Relaxed structures from a DFT study of an adlayer of CH3C on Si-terminated NiSi2(111)

They can include metastable forms and reference structures, such as a clean host or a free molecule. Learned potentials proposed many of the starting structures, and made any amorphous part.

A slab (C2H3Ni36Si72), relaxed in rev-vdW-DF2 with the first 54 atoms held:
113
Lattice="11.5344 0 0 -5.7672 9.9891 0 0 0 27.5" pbc="T T F"
Si 0 2.22 6
Si 3.845 2.22 6
Si 7.69 2.22 6
Si -1.922 5.55 6
Si 1.922 5.55 6
Si 5.767 5.55 6
Si -3.845 8.879 6
Si 0 8.879 6
Si 3.845 8.879 6
Ni 1.922 1.11 6.785
Ni 5.767 1.11 6.785
Ni 9.612 1.11 6.785
Ni 0 4.44 6.785
Ni 3.845 4.44 6.785
Ni 7.69 4.44 6.785
Ni -1.922 7.769 6.785
Ni 1.922 7.769 6.785
Ni 5.767 7.769 6.785
Si 0 0 7.57
Si 3.845 0 7.57
Si 7.69 0 7.57
Si -1.922 3.33 7.57
Si 1.922 3.33 7.57
Si 5.767 3.33 7.57
Si -3.845 6.659 7.57
Si 0 6.659 7.57
Si 3.845 6.659 7.57
Si 1.922 1.11 9.139
Si 5.767 1.11 9.139
Si 9.612 1.11 9.139
Si 0 4.44 9.139
Si 3.845 4.44 9.139
Si 7.69 4.44 9.139
Si -1.922 7.769 9.139
Si 1.922 7.769 9.139
Si 5.767 7.769 9.139
Ni 0 0 9.924
Ni 3.845 0 9.924
Ni 7.69 0 9.924
Ni -1.922 3.33 9.924
Ni 1.922 3.33 9.924
Ni 5.767 3.33 9.924
Ni -3.845 6.659 9.924
Ni 0 6.659 9.924
Ni 3.845 6.659 9.924
Si 0 2.22 10.709
Si 3.845 2.22 10.709
Si 7.69 2.22 10.709
Si -1.922 5.55 10.709
Si 1.922 5.55 10.709
Si 5.767 5.55 10.709
Si -3.845 8.879 10.709
Si 0 8.879 10.709
Si 3.845 8.879 10.709
Si -1.88 3.316 12.274
Si 1.955 3.338 12.277
Si 5.795 3.314 12.269
Si -3.821 6.64 12.276
Si 0.021 6.647 12.27
Si 3.854 6.628 12.277
Si -5.732 9.969 12.278
Si -1.894 9.978 12.276
Si 1.955 9.959 12.274
Ni 0.057 2.216 13.041
Ni 7.724 2.2 13.04
Ni 3.877 8.832 13.041
Ni 3.878 2.215 13.065
Ni -1.894 5.534 13.055
Ni 5.788 5.522 13.065
Ni 1.918 5.552 13.124
Ni -3.806 8.857 13.059
Ni 0.028 8.862 13.055
Si 5.8 1.094 13.848
Si 9.672 1.075 13.782
Si 7.72 4.42 13.848
Si 1.961 1.097 13.851
Si 0.002 4.413 13.931
Si 3.852 4.435 13.876
Si -1.878 7.744 13.869
Si 5.797 7.742 13.851
Si 1.946 7.781 13.931
Si 0.078 2.216 15.435
Si 3.912 2.226 15.449
Si 7.763 2.177 15.368
Si 5.795 5.488 15.449
Si -3.794 8.85 15.426
Si 3.887 8.814 15.435
Si -1.897 5.541 15.45
Si 1.897 5.564 15.525
Si 0.02 8.862 15.45
Ni 9.78 1.013 16.022
Ni 5.843 1.109 16.147
Ni 7.728 4.374 16.146
Ni 2.013 1.096 16.152
Ni 3.834 4.446 16.179
Ni 5.824 7.698 16.152
Ni -1.9 7.756 16.17
Ni -0.047 4.389 16.27
Ni 1.943 7.834 16.27
Si -5.64 9.915 16.833
Si 1.929 3.305 16.915
Si 5.785 3.32 16.927
Si -3.799 6.593 16.882
Si 0.01 6.653 16.95
Si 3.869 6.666 16.915
Si -1.843 9.982 16.882
Si 7.819 0.264 17.099
Si 9.448 3.086 17.099
C 9.077 1.419 17.959
C 9.73 1.043 19.277
H -0.807 1.495 19.403
H 4.069 9.942 19.404
H 9.1 1.408 20.107

A slab (C4H6Ni36Si72), relaxed in rev-vdW-DF2 with the first 54 atoms held:
118
Lattice="11.5344 0 0 -5.7672 9.9891 0 0 0 27.5" pbc="T T F"
Si 0 2.22 6
Si 3.845 2.22 6
Si 7.69 2.22 6
Si -1.922 5.55 6
Si 1.922 5.55 6
Si 5.767 5.55 6
Si -3.845 8.879 6
Si 0 8.879 6
Si 3.845 8.879 6
Ni 1.922 1.11 6.785
Ni 5.767 1.11 6.785
Ni 9.612 1.11 6.785
Ni 0 4.44 6.785
Ni 3.845 4.44 6.785
Ni 7.69 4.44 6.785
Ni -1.922 7.769 6.785
Ni 1.922 7.769 6.785
Ni 5.767 7.769 6.785
Si 0 0 7.57
Si 3.845 0 7.57
Si 7.69 0 7.57
Si -1.922 3.33 7.57
Si 1.922 3.33 7.57
Si 5.767 3.33 7.57
Si -3.845 6.659 7.57
Si 0 6.659 7.57
Si 3.845 6.659 7.57
Si 1.922 1.11 9.139
Si 5.767 1.11 9.139
Si 9.612 1.11 9.139
Si 0 4.44 9.139
Si 3.845 4.44 9.139
Si 7.69 4.44 9.139
Si -1.922 7.769 9.139
Si 1.922 7.769 9.139
Si 5.767 7.769 9.139
Ni 0 0 9.924
Ni 3.845 0 9.924
Ni 7.69 0 9.924
Ni -1.922 3.33 9.924
Ni 1.922 3.33 9.924
Ni 5.767 3.33 9.924
Ni -3.845 6.659 9.924
Ni 0 6.659 9.924
Ni 3.845 6.659 9.924
Si 0 2.22 10.709
Si 3.845 2.22 10.709
Si 7.69 2.22 10.709
Si -1.922 5.55 10.709
Si 1.922 5.55 10.709
Si 5.767 5.55 10.709
Si -3.845 8.879 10.709
Si 0 8.879 10.709
Si 3.845 8.879 10.709
Si -1.879 3.319 12.267
Si 1.972 3.346 12.275
Si 5.805 3.342 12.273
Si 0.01 6.643 12.271
Si 3.842 6.63 12.283
Si 7.687 6.626 12.286
Si -5.736 9.956 12.278
Si -1.894 9.975 12.283
Si 1.95 9.963 12.276
Ni 0.067 2.218 13.014
Ni 3.908 2.233 13.03
Ni 7.736 2.211 13.041
Ni -3.82 8.833 13.046
Ni 3.867 8.837 13.043
Ni 0.03 8.856 13.048
Ni -1.907 5.523 13.059
Ni 5.75 5.543 13.128
Ni 1.907 5.551 13.124
Si 1.998 1.087 13.769
Si 5.806 1.1 13.832
Si 9.678 1.08 13.786
Si -0.009 4.414 13.93
Si 7.692 4.435 13.873
Si -1.891 7.737 13.863
Si 1.948 7.77 13.943
Si 5.782 7.766 13.932
Si 3.817 4.43 13.951
Si 0.12 2.19 15.337
Si 7.782 2.208 15.365
Si 3.957 2.25 15.426
Si -3.808 8.816 15.432
Si 0.017 8.844 15.423
Si 3.846 8.827 15.45
Si -1.927 5.51 15.459
Si 5.718 5.528 15.54
Si 1.861 5.572 15.542
Ni 2.155 1.027 16.002
Ni 9.825 1.038 16.032
Ni 5.888 1.116 16.121
Ni 7.665 4.406 16.174
Ni -1.897 7.711 16.165
Ni -0.091 4.323 16.276
Ni 3.733 4.421 16.284
Ni 1.915 7.843 16.284
Ni 5.791 7.793 16.274
Si -1.752 9.939 16.836
Si -3.823 6.628 16.922
Si 0.212 0.17 16.976
Si 5.735 3.31 16.969
Si -0.003 6.605 16.969
Si 3.83 6.677 16.981
Si 7.835 0.257 17.055
Si 1.705 3.051 17.123
Si 9.402 3.102 17.115
C 1.38 1.343 17.929
C 9.062 1.41 17.947
C 2.022 0.937 19.244
C 9.657 1.035 19.29
H -3.605 9.836 19.333
H 3.002 1.416 19.403
H 4.083 9.941 19.382
H 10.6 1.565 19.495
H 1.37 1.247 20.08
H 8.947 1.305 20.09

A slab (C4H6Ni36Si72), relaxed in rev-vdW-DF2 with the first 54 atoms held:
118
Lattice="11.5344 0 0 -5.7672 9.9891 0 0 0 27.5" pbc="T T F"
Si 0 2.22 6
Si 3.845 2.22 6
Si 7.69 2.22 6
Si -1.922 5.55 6
Si 1.922 5.55 6
Si 5.767 5.55 6
Si -3.845 8.879 6
Si 0 8.879 6
Si 3.845 8.879 6
Ni 1.922 1.11 6.785
Ni 5.767 1.11 6.785
Ni 9.612 1.11 6.785
Ni 0 4.44 6.785
Ni 3.845 4.44 6.785
Ni 7.69 4.44 6.785
Ni -1.922 7.769 6.785
Ni 1.922 7.769 6.785
Ni 5.767 7.769 6.785
Si 0 0 7.57
Si 3.845 0 7.57
Si 7.69 0 7.57
Si -1.922 3.33 7.57
Si 1.922 3.33 7.57
Si 5.767 3.33 7.57
Si -3.845 6.659 7.57
Si 0 6.659 7.57
Si 3.845 6.659 7.57
Si 1.922 1.11 9.139
Si 5.767 1.11 9.139
Si 9.612 1.11 9.139
Si 0 4.44 9.139
Si 3.845 4.44 9.139
Si 7.69 4.44 9.139
Si -1.922 7.769 9.139
Si 1.922 7.769 9.139
Si 5.767 7.769 9.139
Ni 0 0 9.924
Ni 3.845 0 9.924
Ni 7.69 0 9.924
Ni -1.922 3.33 9.924
Ni 1.922 3.33 9.924
Ni 5.767 3.33 9.924
Ni -3.845 6.659 9.924
Ni 0 6.659 9.924
Ni 3.845 6.659 9.924
Si 0 2.22 10.709
Si 3.845 2.22 10.709
Si 7.69 2.22 10.709
Si -1.922 5.55 10.709
Si 1.922 5.55 10.709
Si 5.767 5.55 10.709
Si -3.845 8.879 10.709
Si 0 8.879 10.709
Si 3.845 8.879 10.709
Si -1.906 3.319 12.274
Si 1.936 3.32 12.28
Si 5.769 3.294 12.276
Si -3.816 6.641 12.272
Si 3.857 6.641 12.275
Si 0.015 6.657 12.277
Si -5.729 9.981 12.28
Si -1.877 9.975 12.274
Si 1.95 9.979 12.273
Ni 1.926 5.548 13.048
Ni 5.784 5.512 13.016
Ni -3.788 8.872 13.043
Ni 0.016 2.206 13.057
Ni 3.838 2.188 13.068
Ni 7.704 2.208 13.054
Ni -1.911 5.53 13.072
Ni 0.053 8.877 13.102
Ni 3.873 8.869 13.051
Si 5.82 7.748 13.79
Si 1.938 1.093 13.919
Si 5.777 1.124 13.915
Si 9.611 1.103 13.861
Si 0.03 4.43 13.87
Si 3.836 4.412 13.871
Si 7.685 4.414 13.892
Si 1.974 7.746 13.92
Si -1.875 7.76 13.866
Si 5.759 5.509 15.349
Si 0.006 2.235 15.426
Si -1.905 5.527 15.443
Si -3.74 8.859 15.43
Si 3.943 8.863 15.386
Si 3.855 2.167 15.505
Si 7.706 2.188 15.471
Si 1.943 5.551 15.467
Si 0.14 8.852 15.499
Ni 5.927 7.68 16.035
Ni 9.661 1.081 16.148
Ni 3.761 4.358 16.138
Ni 1.855 1.03 16.241
Ni 5.788 1.069 16.197
Ni -0.012 4.449 16.171
Ni 7.684 4.412 16.21
Ni -1.792 7.762 16.165
Ni 2.116 7.75 16.266
Si -3.713 6.632 16.847
Si 1.861 3.265 16.877
Si 9.616 3.296 16.904
Si 0.124 6.659 16.914
Si -1.912 9.986 16.947
Si 7.739 0.012 16.961
Si 5.674 9.853 17.018
Si 5.668 4.015 17.364
Si 4.145 7.033 17.374
C 4.339 5.233 17.978
C 5.397 8.289 18.018
H 2.531 5.272 19.226
C 3.575 4.912 19.262
C 6.194 8.025 19.283
H -4.326 8.457 19.253
H 3.542 3.831 19.475
H 6.291 6.948 19.502
H 4.054 5.407 20.126
H 5.671 8.49 20.137

A slab (C4H6Ni36Si72), relaxed in rev-vdW-DF2 with the first 54 atoms held:
118
Lattice="11.5344 0 0 -5.7672 9.9891 0 0 0 27.5" pbc="T T F"
Si 0 2.22 6
Si 3.845 2.22 6
Si 7.69 2.22 6
Si -1.922 5.55 6
Si 1.922 5.55 6
Si 5.767 5.55 6
Si -3.845 8.879 6
Si 0 8.879 6
Si 3.845 8.879 6
Ni 1.922 1.11 6.785
Ni 5.767 1.11 6.785
Ni 9.612 1.11 6.785
Ni 0 4.44 6.785
Ni 3.845 4.44 6.785
Ni 7.69 4.44 6.785
Ni -1.922 7.769 6.785
Ni 1.922 7.769 6.785
Ni 5.767 7.769 6.785
Si 0 0 7.57
Si 3.845 0 7.57
Si 7.69 0 7.57
Si -1.922 3.33 7.57
Si 1.922 3.33 7.57
Si 5.767 3.33 7.57
Si -3.845 6.659 7.57
Si 0 6.659 7.57
Si 3.845 6.659 7.57
Si 1.922 1.11 9.139
Si 5.767 1.11 9.139
Si 9.612 1.11 9.139
Si 0 4.44 9.139
Si 3.845 4.44 9.139
Si 7.69 4.44 9.139
Si -1.922 7.769 9.139
Si 1.922 7.769 9.139
Si 5.767 7.769 9.139
Ni 0 0 9.924
Ni 3.845 0 9.924
Ni 7.69 0 9.924
Ni -1.922 3.33 9.924
Ni 1.922 3.33 9.924
Ni 5.767 3.33 9.924
Ni -3.845 6.659 9.924
Ni 0 6.659 9.924
Ni 3.845 6.659 9.924
Si 0 2.22 10.709
Si 3.845 2.22 10.709
Si 7.69 2.22 10.709
Si -1.922 5.55 10.709
Si 1.922 5.55 10.709
Si 5.767 5.55 10.709
Si -3.845 8.879 10.709
Si 0 8.879 10.709
Si 3.845 8.879 10.709
Si 7.714 -0.001 12.281
Si -1.892 3.314 12.271
Si 1.964 3.323 12.273
Si 5.794 3.337 12.279
Si 7.696 6.614 12.276
Si 0.009 6.652 12.278
Si 3.873 6.661 12.272
Si -5.716 9.953 12.279
Si -1.913 9.963 12.284
Ni 0.047 2.198 13.037
Ni 3.887 2.217 13.042
Ni 1.95 5.55 13.039
Ni 0.015 8.874 13.036
Ni 3.889 8.879 13.033
Ni 7.723 2.229 13.059
Ni -1.905 5.521 13.059
Ni 5.754 5.549 13.116
Ni -3.818 8.795 13.094
Si 1.981 1.054 13.801
Si 5.801 1.106 13.848
Si 9.649 1.098 13.843
Si 0.027 4.421 13.842
Si 1.963 7.784 13.812
Si 3.843 4.418 13.928
Si 7.69 4.455 13.899
Si -1.876 7.724 13.926
Si 5.765 7.759 13.998
Si 0.101 2.183 15.365
Si 3.889 2.22 15.443
Si 7.757 2.244 15.433
Si 1.942 5.585 15.377
Si 0.019 8.877 15.408
Si 3.905 8.881 15.45
Si -1.906 5.469 15.457
Si 5.745 5.544 15.542
Si -3.796 8.741 15.518
Ni 2.098 0.957 16.042
Ni 5.828 1.137 16.148
Ni 9.717 1.143 16.135
Ni 0.07 4.386 16.137
Ni 1.948 7.905 16.06
Ni 7.678 4.426 16.2
Ni 3.758 4.396 16.264
Ni -1.791 7.639 16.26
Ni 5.741 7.776 16.356
Si 7.776 0.096 16.83
Si -1.874 3.345 16.936
Si 5.737 3.328 16.938
Si -1.772 9.886 16.867
Si -3.807 6.635 17.002
Si 0.119 0.231 17.101
Si 1.761 3.055 17.111
Si 0.287 6.535 17.075
Si 3.519 6.554 17.175
C 1.382 1.383 17.962
C 1.868 7.073 17.987
C 2.017 1.002 19.285
C 1.808 7.835 19.298
H 3.017 1.448 19.421
H 0.915 8.478 19.374
H -3.652 9.9 19.41
H 2.693 8.471 19.462
H 1.382 1.369 20.11
H 1.763 7.114 20.132

A slab (C4H6Ni36Si72), relaxed in rev-vdW-DF2 with the first 54 atoms held:
118
Lattice="11.5344 0 0 -5.7672 9.9891 0 0 0 27.5" pbc="T T F"
Si 0 2.22 6
Si 3.845 2.22 6
Si 7.69 2.22 6
Si -1.922 5.55 6
Si 1.922 5.55 6
Si 5.767 5.55 6
Si -3.845 8.879 6
Si 0 8.879 6
Si 3.845 8.879 6
Ni 1.922 1.11 6.785
Ni 5.767 1.11 6.785
Ni 9.612 1.11 6.785
Ni 0 4.44 6.785
Ni 3.845 4.44 6.785
Ni 7.69 4.44 6.785
Ni -1.922 7.769 6.785
Ni 1.922 7.769 6.785
Ni 5.767 7.769 6.785
Si 0 0 7.57
Si 3.845 0 7.57
Si 7.69 0 7.57
Si -1.922 3.33 7.57
Si 1.922 3.33 7.57
Si 5.767 3.33 7.57
Si -3.845 6.659 7.57
Si 0 6.659 7.57
Si 3.845 6.659 7.57
Si 1.922 1.11 9.139
Si 5.767 1.11 9.139
Si 9.612 1.11 9.139
Si 0 4.44 9.139
Si 3.845 4.44 9.139
Si 7.69 4.44 9.139
Si -1.922 7.769 9.139
Si 1.922 7.769 9.139
Si 5.767 7.769 9.139
Ni 0 0 9.924
Ni 3.845 0 9.924
Ni 7.69 0 9.924
Ni -1.922 3.33 9.924
Ni 1.922 3.33 9.924
Ni 5.767 3.33 9.924
Ni -3.845 6.659 9.924
Ni 0 6.659 9.924
Ni 3.845 6.659 9.924
Si 0 2.22 10.709
Si 3.845 2.22 10.709
Si 7.69 2.22 10.709
Si -1.922 5.55 10.709
Si 1.922 5.55 10.709
Si 5.767 5.55 10.709
Si -3.845 8.879 10.709
Si 0 8.879 10.709
Si 3.845 8.879 10.709
Si 3.882 0.004 12.278
Si -1.901 3.309 12.275
Si 1.959 3.346 12.283
Si 5.827 3.308 12.276
Si -3.825 6.647 12.273
Si 0.015 6.641 12.267
Si 3.86 6.625 12.281
Si 1.952 9.944 12.273
Si -5.753 9.988 12.281
Ni 0.032 2.241 13.022
Ni 3.91 2.234 13.039
Ni 3.871 8.83 13.041
Ni -3.816 8.876 13.036
Ni 0.022 8.852 13.044
Ni 7.741 2.148 13.099
Ni -1.908 5.531 13.054
Ni 5.802 5.524 13.067
Ni 1.916 5.561 13.121
Si 1.963 1.139 13.781
Si 9.712 1.05 13.892
Si 5.779 1.067 13.914
Si -0.006 4.426 13.934
Si 3.86 4.442 13.875
Si 7.719 4.394 13.861
Si -1.889 7.747 13.852
Si 5.801 7.743 13.853
Si 1.939 7.796 13.95
Si 7.748 2.123 15.43
Si 0.05 2.253 15.42
Si 3.952 2.263 15.436
Si -1.928 5.554 15.447
Si 3.885 8.79 15.435
Si -3.79 8.888 15.35
Si 5.83 5.502 15.458
Si 1.897 5.599 15.51
Si 0.015 8.855 15.456
Ni 2.014 1.255 16.021
Ni -1.933 7.769 16.146
Ni 9.929 0.919 16.177
Ni 5.783 1.067 16.237
Ni 7.733 4.327 16.161
Ni 3.859 4.501 16.173
Ni 5.867 7.723 16.159
Ni -0.076 4.429 16.272
Ni 1.943 7.832 16.296
Si 1.931 3.412 16.857
Si -3.791 6.567 16.92
Si 3.905 6.701 16.927
Si 5.76 3.311 16.965
Si -0.023 6.686 16.962
Si -5.349 9.863 17.049
Si 7.841 0.255 17.138
Si 9.476 3.054 17.109
Si -2.13 9.9 17.086
C 2.007 0.427 17.947
C 9.111 1.396 18.003
C 2.036 1.156 19.277
C 9.679 1.05 19.365
H 2.969 1.725 19.422
H 1.2 1.862 19.406
H 4.065 9.954 19.494
H -0.894 1.55 19.559
H 1.972 0.42 20.097
H 8.981 1.376 20.155

A slab (C6H9Ni36Si72), relaxed in rev-vdW-DF2 with the first 54 atoms held:
123
Lattice="11.5344 0 0 -5.7672 9.9891 0 0 0 27.5" pbc="T T F"
Si 0 2.22 6
Si 3.845 2.22 6
Si 7.69 2.22 6
Si -1.922 5.55 6
Si 1.922 5.55 6
Si 5.767 5.55 6
Si -3.845 8.879 6
Si 0 8.879 6
Si 3.845 8.879 6
Ni 1.922 1.11 6.785
Ni 5.767 1.11 6.785
Ni 9.612 1.11 6.785
Ni 0 4.44 6.785
Ni 3.845 4.44 6.785
Ni 7.69 4.44 6.785
Ni -1.922 7.769 6.785
Ni 1.922 7.769 6.785
Ni 5.767 7.769 6.785
Si 0 0 7.57
Si 3.845 0 7.57
Si 7.69 0 7.57
Si -1.922 3.33 7.57
Si 1.922 3.33 7.57
Si 5.767 3.33 7.57
Si -3.845 6.659 7.57
Si 0 6.659 7.57
Si 3.845 6.659 7.57
Si 1.922 1.11 9.139
Si 5.767 1.11 9.139
Si 9.612 1.11 9.139
Si 0 4.44 9.139
Si 3.845 4.44 9.139
Si 7.69 4.44 9.139
Si -1.922 7.769 9.139
Si 1.922 7.769 9.139
Si 5.767 7.769 9.139
Ni 0 0 9.924
Ni 3.845 0 9.924
Ni 7.69 0 9.924
Ni -1.922 3.33 9.924
Ni 1.922 3.33 9.924
Ni 5.767 3.33 9.924
Ni -3.845 6.659 9.924
Ni 0 6.659 9.924
Ni 3.845 6.659 9.924
Si 0 2.22 10.709
Si 3.845 2.22 10.709
Si 7.69 2.22 10.709
Si -1.922 5.55 10.709
Si 1.922 5.55 10.709
Si 5.767 5.55 10.709
Si -3.845 8.879 10.709
Si 0 8.879 10.709
Si 3.845 8.879 10.709
Si -1.893 3.302 12.279
Si 1.952 3.302 12.279
Si 5.797 3.302 12.279
Si -3.784 6.681 12.267
Si 0.061 6.681 12.267
Si 3.905 6.681 12.267
Si -1.933 9.96 12.289
Si 1.911 9.96 12.289
Si 5.756 9.96 12.289
Ni 0.02 2.178 13.047
Ni 3.865 2.178 13.047
Ni 7.71 2.178 13.047
Ni -1.838 5.563 13.005
Ni 2.006 5.563 13.005
Ni 5.851 5.563 13.005
Ni -3.866 8.872 13.132
Ni -0.022 8.872 13.133
Ni 3.823 8.872 13.132
Si 0.085 4.422 13.756
Si 3.93 4.422 13.756
Si 7.775 4.422 13.756
Si 1.94 1.102 13.934
Si 5.785 1.102 13.934
Si 9.63 1.102 13.934
Si -1.953 7.76 13.949
Si 1.891 7.76 13.949
Si 5.736 7.76 13.949
Si -1.763 5.551 15.322
Si 2.082 5.551 15.322
Si 5.927 5.551 15.322
Si 0.003 2.162 15.438
Si 3.848 2.162 15.438
Si 7.692 2.162 15.438
Si -3.925 8.883 15.556
Si -0.081 8.883 15.556
Si 3.764 8.883 15.556
Ni 0.275 4.383 15.992
Ni 4.12 4.383 15.992
Ni 7.965 4.383 15.992
Ni 1.922 1.146 16.28
Ni 5.767 1.146 16.28
Ni 9.612 1.146 16.28
Ni -2.067 7.682 16.296
Ni 1.778 7.683 16.296
Ni 5.623 7.683 16.295
Si -1.68 3.514 16.941
Si 2.165 3.513 16.941
Si 6.01 3.514 16.942
Si -1.942 9.963 17.004
Si 1.903 9.963 17.004
Si 5.748 9.963 17.004
Si -0.243 6.408 17.123
Si 3.601 6.408 17.124
Si 7.446 6.408 17.123
C -0.528 4.682 17.907
C 3.316 4.683 17.906
C 7.161 4.683 17.907
C 0.08 4.279 19.236
C 3.923 4.279 19.236
C 7.768 4.279 19.236
H 0.304 3.199 19.292
H 4.15 3.199 19.291
H 7.995 3.199 19.291
H 1.006 4.83 19.457
H 4.849 4.831 19.459
H 8.693 4.832 19.459
H -0.631 4.498 20.052
H 3.211 4.497 20.052
H 7.056 4.495 20.052

A slab (C6H9Ni36Si72), relaxed in rev-vdW-DF2 with the first 54 atoms held:
123
Lattice="11.5344 0 0 -5.7672 9.9891 0 0 0 27.5" pbc="T T F"
Si 0 2.22 6
Si 3.845 2.22 6
Si 7.69 2.22 6
Si -1.922 5.55 6
Si 1.922 5.55 6
Si 5.767 5.55 6
Si -3.845 8.879 6
Si 0 8.879 6
Si 3.845 8.879 6
Ni 1.922 1.11 6.785
Ni 5.767 1.11 6.785
Ni 9.612 1.11 6.785
Ni 0 4.44 6.785
Ni 3.845 4.44 6.785
Ni 7.69 4.44 6.785
Ni -1.922 7.769 6.785
Ni 1.922 7.769 6.785
Ni 5.767 7.769 6.785
Si 0 0 7.57
Si 3.845 0 7.57
Si 7.69 0 7.57
Si -1.922 3.33 7.57
Si 1.922 3.33 7.57
Si 5.767 3.33 7.57
Si -3.845 6.659 7.57
Si 0 6.659 7.57
Si 3.845 6.659 7.57
Si 1.922 1.11 9.139
Si 5.767 1.11 9.139
Si 9.612 1.11 9.139
Si 0 4.44 9.139
Si 3.845 4.44 9.139
Si 7.69 4.44 9.139
Si -1.922 7.769 9.139
Si 1.922 7.769 9.139
Si 5.767 7.769 9.139
Ni 0 0 9.924
Ni 3.845 0 9.924
Ni 7.69 0 9.924
Ni -1.922 3.33 9.924
Ni 1.922 3.33 9.924
Ni 5.767 3.33 9.924
Ni -3.845 6.659 9.924
Ni 0 6.659 9.924
Ni 3.845 6.659 9.924
Si 0 2.22 10.709
Si 3.845 2.22 10.709
Si 7.69 2.22 10.709
Si -1.922 5.55 10.709
Si 1.922 5.55 10.709
Si 5.767 5.55 10.709
Si -3.845 8.879 10.709
Si 0 8.879 10.709
Si 3.845 8.879 10.709
Si 0.039 0.023 12.276
Si 1.913 3.305 12.284
Si 5.771 3.315 12.277
Si 9.6 3.303 12.28
Si -3.831 6.649 12.273
Si 0.024 6.627 12.274
Si 3.863 6.648 12.284
Si -1.883 9.984 12.272
Si 1.982 9.981 12.27
Ni -1.917 5.522 13.027
Ni 5.787 5.536 13.04
Ni 0.066 8.87 13.018
Ni -0.028 2.236 13.115
Ni 3.849 2.196 13.062
Ni 7.675 2.193 13.061
Ni 1.921 5.506 13.066
Ni -3.803 8.887 13.054
Ni 3.929 8.89 13.054
Si -1.867 7.76 13.803
Si 2.007 7.752 13.782
Si 1.884 1.128 13.887
Si 5.772 1.092 13.91
Si 3.871 4.422 13.858
Si 7.692 4.396 13.903
Si 5.834 7.745 13.885
Si 9.59 1.113 13.972
Si -0.023 4.439 13.977
Si 0.127 8.839 15.333
Si 3.806 2.202 15.435
Si -1.972 5.534 15.369
Si 5.806 5.52 15.433
Si 4.041 8.847 15.448
Si -3.741 8.908 15.381
Si 7.666 2.157 15.511
Si 1.925 5.502 15.457
Si -0.104 2.232 15.583
Ni 2.193 7.699 16.018
Ni -1.732 7.721 16.062
Ni 5.656 0.979 16.232
Ni 1.879 1.125 16.176
Ni 7.595 4.336 16.187
Ni 3.842 4.404 16.159
Ni 5.997 7.742 16.219
Ni 9.499 0.979 16.275
Ni -0.022 4.534 16.343
Si 4.059 6.613 16.845
Si 5.697 3.211 16.884
Si 1.91 3.338 16.946
Si 0.219 6.881 16.995
Si -2.083 9.893 17.034
Si 5.749 9.972 16.996
Si 1.717 9.746 17.114
Si -3.57 7.071 17.341
Si -2.03 4.15 17.45
C 1.411 8.039 17.927
C 8.122 5.302 18.005
C -2.357 8.325 18.026
H 6.278 5.352 19.193
C 2.066 7.647 19.24
C 7.326 5.014 19.276
H 2.213 6.558 19.331
C -1.661 8.081 19.349
H 3.045 8.133 19.385
H -0.701 8.613 19.43
H 7.305 3.941 19.525
H -1.473 7.009 19.537
H 7.77 5.548 20.136
H 1.421 7.956 20.082
H -2.31 8.445 20.164
